Relaxed surfaces of ScAl3N4 (Pm)

Miller indices refer to the conventional cell with roughly a = 5.6 Å, b = 3.2 Å, c = 5.0 Å, beta = 90.2°. A slab's termination, or an adsorbate's site, needn't be the most stable one. Unless it was free, the lattice is the bulk crystal's, which may come from another functional.

A (110) slab (12 Al, 16 N and 4 Sc atoms), relaxed in r2SCAN+rVV10 with the first 16 atoms held:
32
Lattice="5.0322 0 0 -0.0314 6.4518 0 0 0 24.2252" pbc="T T F"
N 1.911 0.041 10.228
Al 5.031 0.05 10.233
N 2.076 3.282 10.236
Sc 4.971 3.279 10.235
Al 2.525 1.634 11.137
N 4.394 1.554 11.091
Al 2.5 4.927 11.175
N 4.392 5.005 11.22
N 2.076 1.696 13.014
Sc 4.971 1.693 13.012
N 1.879 4.908 13.006
Al 5 4.916 13.01
Al 2.525 0.048 13.915
N 4.362 6.42 13.869
Al 2.5 3.342 13.953
N 4.392 3.419 13.997
Sc 4.994 4.881 7.274
N 1.86 1.613 7.63
N 1.911 4.867 7.573
Al 0.1 1.603 7.808
N 4.361 3.188 8.198
Al 2.467 3.239 8.315
Al 2.473 0.022 8.383
N 4.392 0.044 8.415
N 2.058 0.064 15.796
N 1.836 3.311 15.764
Sc 4.956 0.048 15.915
Al 4.952 3.339 15.87
Al 2.616 1.737 16.386
Al 2.608 4.865 16.438
N 4.353 1.804 16.652
N 4.332 4.8 16.785

A (010) slab (12 Al, 16 N and 4 Sc atoms), relaxed in r2SCAN+rVV10 with the first 16 atoms held:
32
Lattice="5.0322 0 0 -0.0314 5.6032 0 0 0 26.0945" pbc="T T F"
N 2.107 0.001 10.648
Al 2.532 1.896 10.648
N 4.424 1.986 10.648
Sc 4.971 5.601 10.648
Al -0.001 2.796 12.248
N 1.911 2.786 12.248
N 4.394 4.528 12.248
Al 2.525 4.62 12.248
N 2.107 0.001 13.847
Al 2.532 1.896 13.847
N 4.424 1.986 13.847
Sc 4.971 5.601 13.847
Al -0.001 2.796 15.446
N 1.911 2.786 15.446
N 4.394 4.528 15.446
Al 2.525 4.62 15.446
Sc 4.952 5.546 7.275
N 1.966 0.004 7.533
N 4.398 1.844 7.548
Al 2.622 1.663 7.807
Al -0.012 2.785 9.025
N 4.398 4.543 8.959
Al 2.51 4.619 9.022
N 1.897 2.799 9.082
Al 2.501 1.859 17.032
N 4.384 1.964 17.031
N 2.066 5.586 17.052
Sc 4.946 5.591 17.166
Al 0.059 2.949 18.422
Al 2.599 4.406 18.419
N 1.827 2.79 18.484
N 4.341 4.531 18.79

A (310) slab (21 Al, 28 N and 7 Sc atoms), relaxed in r2SCAN+rVV10 with the first 24 atoms held:
56
Lattice="5.0322 0 0 -0.0314 11.1115 0 0 0 24.801" pbc="T T F"
N 4.362 6.49 10.676
Al 2.5 1.02 10.822
N 1.879 2.85 10.784
Al 5 2.855 10.793
Al 2.493 6.536 10.755
N 2.045 8.414 10.799
Sc 4.94 8.412 10.796
N 4.392 1.065 10.9
N 4.362 3.728 12.289
N 1.879 0.088 12.397
Al 5 0.093 12.406
Al 2.493 3.774 12.368
N 2.045 5.652 12.412
Sc 4.94 5.65 12.409
Al 2.469 9.369 12.435
N 4.361 9.414 12.512
N 4.362 0.966 13.902
Al 2.493 1.012 13.981
N 2.045 2.89 14.025
Sc 4.94 2.888 14.022
Al 2.469 6.607 14.048
N 1.848 8.437 14.01
Al 4.968 8.442 14.019
N 4.361 6.652 14.125
N 4.33 1.151 7.408
Sc 4.919 3.044 7.384
N 4.367 6.399 7.626
N 1.889 2.919 7.679
N 1.833 8.25 7.711
Al 2.582 1.266 7.813
Al 0.062 8.063 7.79
Al 2.603 6.641 7.899
Sc 4.943 0.133 9.036
N 4.356 9.246 8.972
Al 2.48 9.312 9.104
N 2.07 0.078 9.169
Al 2.469 3.777 9.228
Al 4.988 5.543 9.182
N 1.861 5.585 9.236
N 4.375 3.78 9.259
N 2.041 0.093 15.611
Al 2.452 3.883 15.648
N 1.827 5.678 15.589
N 4.338 9.247 15.609
Al 2.446 9.328 15.622
Sc 4.929 0.086 15.681
Al 4.955 5.726 15.714
N 4.329 3.945 15.754
Al 2.555 1.296 16.944
Al 2.551 6.751 16.924
Al -0.002 2.832 17.044
N 1.773 2.899 17.059
N 4.313 6.549 17.232
N 1.885 8.412 17.158
N 4.305 1.201 17.302
Sc 4.892 8.421 17.415

A (010) slab (18 Al, 24 N and 6 Sc atoms), relaxed in r2SCAN+rVV10 with the first 16 atoms held:
48
Lattice="5.0322 0 0 -0.0314 5.6032 0 0 0 32.4914" pbc="T T F"
N 2.107 0.001 13.847
Al 2.532 1.896 13.847
N 4.424 1.986 13.847
Sc 4.971 5.601 13.847
Al -0.001 2.796 15.446
N 1.911 2.786 15.446
N 4.394 4.528 15.446
Al 2.525 4.62 15.446
N 2.107 0.001 17.045
Al 2.532 1.896 17.045
N 4.424 1.986 17.045
Sc 4.971 5.601 17.045
Al -0.001 2.796 18.645
N 1.911 2.786 18.645
N 4.394 4.528 18.645
Al 2.525 4.62 18.645
Sc 4.92 5.482 7.243
N 1.893 5.549 7.538
N 4.368 1.76 7.593
Al 2.59 1.593 7.865
N 4.36 4.47 8.911
Al 4.997 2.731 9.045
Al 2.483 4.556 9.019
N 1.871 2.745 9.127
Sc 4.945 5.576 10.544
N 2.073 5.577 10.641
Al 2.522 1.866 10.734
N 4.409 1.969 10.689
N 4.407 4.547 12.209
Al 2.529 4.622 12.245
Al -0.006 2.803 12.257
N 1.905 2.791 12.275
Al 2.526 1.883 20.221
N 4.416 1.976 20.231
N 2.075 5.591 20.246
Sc 4.96 5.588 20.282
Al -0.012 2.793 21.817
N 1.897 2.764 21.791
Al 2.518 4.596 21.831
N 4.4 4.538 21.926
Al 2.489 1.847 23.397
N 4.368 1.963 23.405
N 2.056 5.574 23.441
Sc 4.979 0 23.609
N 1.808 2.781 24.843
Al 0.041 2.948 24.799
Al 2.59 4.393 24.805
N 4.324 4.518 25.212

A (110) slab (18 Al, 24 N and 6 Sc atoms), relaxed in r2SCAN+rVV10 with the first 16 atoms held:
48
Lattice="5.0322 0 0 -0.0314 6.4518 0 0 0 29.7807" pbc="T T F"
N 2.076 1.696 13.014
Sc 4.971 1.693 13.012
N 1.879 4.908 13.006
Al 5 4.916 13.01
Al 2.525 0.048 13.915
N 4.362 6.42 13.869
Al 2.5 3.342 13.953
N 4.392 3.419 13.997
N 2.076 0.111 15.792
Sc 4.971 0.108 15.79
N 1.879 3.322 15.783
Al 5 3.331 15.788
N 4.362 4.835 16.647
Al 2.5 1.756 16.731
Al 2.493 4.915 16.692
N 4.392 1.834 16.775
Sc 4.956 4.876 7.252
N 1.858 4.853 7.606
N 1.817 1.584 7.685
Al 0.054 1.566 7.838
N 4.314 3.171 8.142
Al 2.432 3.223 8.324
N 4.359 -0.001 8.445
Al 2.407 6.447 8.436
Sc 4.952 3.336 10.159
N 1.896 0.027 10.299
Al 5.029 0.017 10.273
N 2.062 3.292 10.258
N 4.406 1.589 11.036
Al 2.513 1.646 11.13
Al 2.484 4.914 11.193
N 4.381 4.987 11.234
N 1.865 1.735 18.536
Al 4.982 1.753 18.575
N 2.04 4.957 18.564
Sc 4.915 4.955 18.615
Al 2.498 0.169 19.409
Al 2.505 3.304 19.421
N 4.369 0.266 19.54
N 4.364 3.227 19.484
N 1.829 0.135 21.248
N 2.023 3.332 21.312
Al 4.95 0.169 21.412
Sc 4.932 3.317 21.51
Al 2.607 1.678 21.942
Al 2.58 5.015 21.875
N 4.311 5.088 22.181
N 4.32 1.611 22.344

A (310) slab (33 Al, 44 N and 11 Sc atoms), relaxed in r2SCAN+rVV10 with the first 28 atoms held:
88
Lattice="5.0322 0 0 -0.0314 11.1115 0 0 0 31.2526" pbc="T T F"
Al 2.469 9.369 12.435
N 4.361 9.414 12.512
N 4.362 0.966 13.902
Al 2.493 1.012 13.981
N 2.045 2.89 14.025
Sc 4.94 2.888 14.022
Al 2.469 6.607 14.048
N 1.848 8.437 14.01
Al 4.968 8.442 14.019
N 4.361 6.652 14.125
N 4.331 9.315 15.514
N 2.045 0.128 15.638
Sc 4.94 0.126 15.635
N 1.848 5.675 15.623
Al 4.968 5.68 15.632
Al 2.462 9.362 15.594
Al 2.469 3.845 15.661
N 4.361 3.89 15.738
N 4.331 6.553 17.127
N 1.848 2.913 17.236
Al 4.968 2.918 17.245
Al 2.462 6.6 17.207
Sc 4.908 8.476 17.248
Al 2.469 1.083 17.274
N 2.013 8.477 17.251
N 4.361 1.128 17.351
N 4.331 3.791 18.74
Al 2.462 3.838 18.82
N 4.301 1.207 7.366
Sc 4.898 3.103 7.39
N 4.351 6.358 7.637
N 1.859 2.959 7.718
N 1.813 8.215 7.717
Al 2.564 1.309 7.808
Al 0.043 8.028 7.768
Al 2.591 6.615 7.95
N 4.332 9.256 8.899
Sc 4.933 0.136 8.951
N 2.053 0.089 9.139
Al 2.462 9.324 9.069
Al 4.979 5.546 9.217
Al 2.452 3.785 9.28
N 4.358 3.781 9.286
N 1.85 5.592 9.31
N 4.356 6.547 10.668
Sc 4.916 8.494 10.748
Al 2.492 0.998 10.833
N 4.395 0.997 10.829
N 1.868 2.821 10.836
Al 4.987 2.803 10.773
Al 2.479 6.583 10.835
N 2.04 8.464 10.799
N 4.363 3.721 12.271
N 1.878 0.084 12.401
Al 4.996 0.093 12.386
Al 2.491 3.765 12.382
N 2.041 5.653 12.435
Sc 4.93 5.656 12.402
N 1.845 0.146 18.833
N 2.004 5.714 18.846
Al 4.964 0.149 18.872
Sc 4.896 5.721 18.879
Al 2.432 9.43 18.888
N 4.324 9.469 18.992
N 4.34 1.007 20.389
Al 2.462 1.066 20.394
N 2.013 2.946 20.434
Al 2.418 6.69 20.442
N 1.801 8.509 20.446
Sc 4.898 2.945 20.481
Al 4.918 8.51 20.532
N 4.301 6.72 20.602
N 2.002 0.157 22.05
N 1.775 5.743 22.001
Al 2.403 3.95 22.067
N 4.289 9.312 22.101
Al 2.4 9.392 22.076
Sc 4.895 0.148 22.165
N 4.276 4.006 22.195
Al 4.906 5.783 22.164
Al 2.505 6.805 23.343
Al 2.511 1.368 23.377
Al 4.977 2.904 23.493
N 1.719 2.966 23.475
N 1.83 8.46 23.598
N 4.26 6.595 23.687
N 4.253 1.276 23.77
Sc 4.846 8.463 23.893
